Relaxed structures: Cmc21 Sr2Nb2O7(010) on F-43m VFeSb(110)

1 cell of Sr2Nb2O7(010) on 1 of VFeSb(110), with [100] along [1-10]; the film is strained by +2.4% and +0.4% in the plane and −0.9% along its normal. The learned potential PET-MAD placed the film on the substrate, for up to three pairs of terminations. DFT then relaxed up to 6 Å on each side of the interface, with the rest of the substrate held and the rest of the film rigid, and the same atoms of each slab alone.

The interface (11 Fe, 8 Nb, 28 O, 11 Sb, 8 Sr and 11 V atoms), relaxed in r2SCAN+rVV10:
77
Lattice="4.0576 0 0 0 5.7383 0 0 0 60.48" pbc="T T F"
Sb 4.057 2.68 6.65
Fe 2.029 4.205 7.076
V 4.056 5.588 7.074
V 2.029 2.849 8.775
Fe 4.056 1.352 8.855
Sb 2.027 5.712 8.987
Sb 4.056 2.826 10.875
Fe 2.026 4.268 10.989
V 0.001 5.696 10.971
Sb 2.029 0 12.951
Fe 0 1.435 12.951
V 2.029 2.869 12.951
V 0 0 14.98
Sb 0 2.869 14.98
Fe 2.029 4.304 14.98
Sb 2.029 0 17.009
Fe 0 1.435 17.009
V 2.029 2.869 17.009
V 0 0 19.038
Sb 0 2.869 19.038
Fe 2.029 4.304 19.038
Sb 2.029 0 21.066
Fe 0 1.435 21.066
V 2.029 2.869 21.066
Sb 0 2.848 23.103
Fe 2.029 4.287 23.081
V 0 5.724 23.09
Fe 0 1.382 25.125
V 2.029 2.843 25.142
Sb 2.029 5.734 25.101
Fe 2.03 4.19 26.982
Sb 0.001 2.712 27.163
V 0 5.406 27.276
O 4.057 5.639 29.136
O 0 2.605 30.009
Sr 2.029 4.054 30.07
Nb 0 0.986 30.782
O 2.028 0.743 30.995
O 4.057 4.746 31.946
O 0 1.861 32.615
Nb 4.057 3.669 33.487
O 2.028 3.595 33.647
Sr 2.028 0.796 33.667
O 0.002 5.155 34.768
O 4.056 2.292 35.222
O 2.028 0.713 36.303
Sr 2.026 3.716 36.375
Nb 4.052 0.858 36.535
O 4.055 4.813 37.421
O 4.056 1.966 37.982
O 2.027 3.704 39.005
Nb 4.054 3.91 39.287
O 4.056 5.418 40.289
Sr 2.027 1.266 40.423
O 4.056 2.688 40.69
O 2.028 5.554 42.494
Sr 4.056 4.13 42.761
O 2.027 2.545 42.892
Nb 2.026 1.038 43.897
O 4.056 0.836 44.179
O 2.025 4.843 45.208
O 2.028 1.947 45.764
Nb 2.026 3.729 46.65
Sr 4.055 0.845 46.807
O 4.057 3.585 46.88
O 2.03 5.155 47.968
O 2.027 2.292 48.422
O 4.057 0.716 49.521
Sr 0.005 3.707 49.597
Nb 2.047 0.834 49.73
O 2.027 4.815 50.617
O 2.028 1.946 51.188
O 0.001 3.784 52.218
Nb 2.037 3.985 52.571
Sr 0.004 1.314 53.155
O 2.034 5.557 53.451
O 2.031 2.675 53.831

The strained slab of Cmc21 Sr2Nb2O7(010) alone (8 Nb, 28 O and 8 Sr atoms), relaxed in r2SCAN+rVV10:
44
Lattice="4.0576 0 0 0 5.7383 0 0 0 38.4" pbc="T T F"
O 0.004 5.482 6.965
O 0.003 2.617 7.35
Sr 2.031 4.121 7.625
Nb 0 1.046 8.233
O 2.032 0.852 8.584
O 0 4.786 9.62
O 0.003 1.908 10.176
Nb 4.034 3.652 11.07
Sr 2.024 0.782 11.2
O 2.031 3.544 11.273
O 0 5.115 12.374
O 4.054 2.252 12.828
O 2.026 0.673 13.909
Sr 2.024 3.676 13.981
Nb 4.051 0.818 14.141
O 4.053 4.773 15.027
O 4.054 1.926 15.587
O 2.026 3.664 16.61
Nb 4.053 3.87 16.893
O 4.054 5.378 17.895
Sr 2.026 1.226 18.029
O 4.055 2.648 18.296
O 2.027 5.514 20.1
Sr 4.055 4.09 20.367
O 2.025 2.505 20.498
Nb 2.025 0.998 21.502
O 4.054 0.796 21.785
O 2.023 4.803 22.813
O 2.026 1.907 23.369
Nb 2.025 3.689 24.256
Sr 4.054 0.805 24.413
O 4.055 3.545 24.486
O 2.029 5.115 25.574
O 2.025 2.252 26.028
O 4.055 0.676 27.127
Sr 0.004 3.667 27.202
Nb 2.045 0.794 27.336
O 2.026 4.775 28.223
O 2.027 1.906 28.794
O 4.057 3.744 29.824
Nb 2.036 3.945 30.176
Sr 0.003 1.274 30.76
O 2.032 5.517 31.057
O 2.03 2.635 31.436
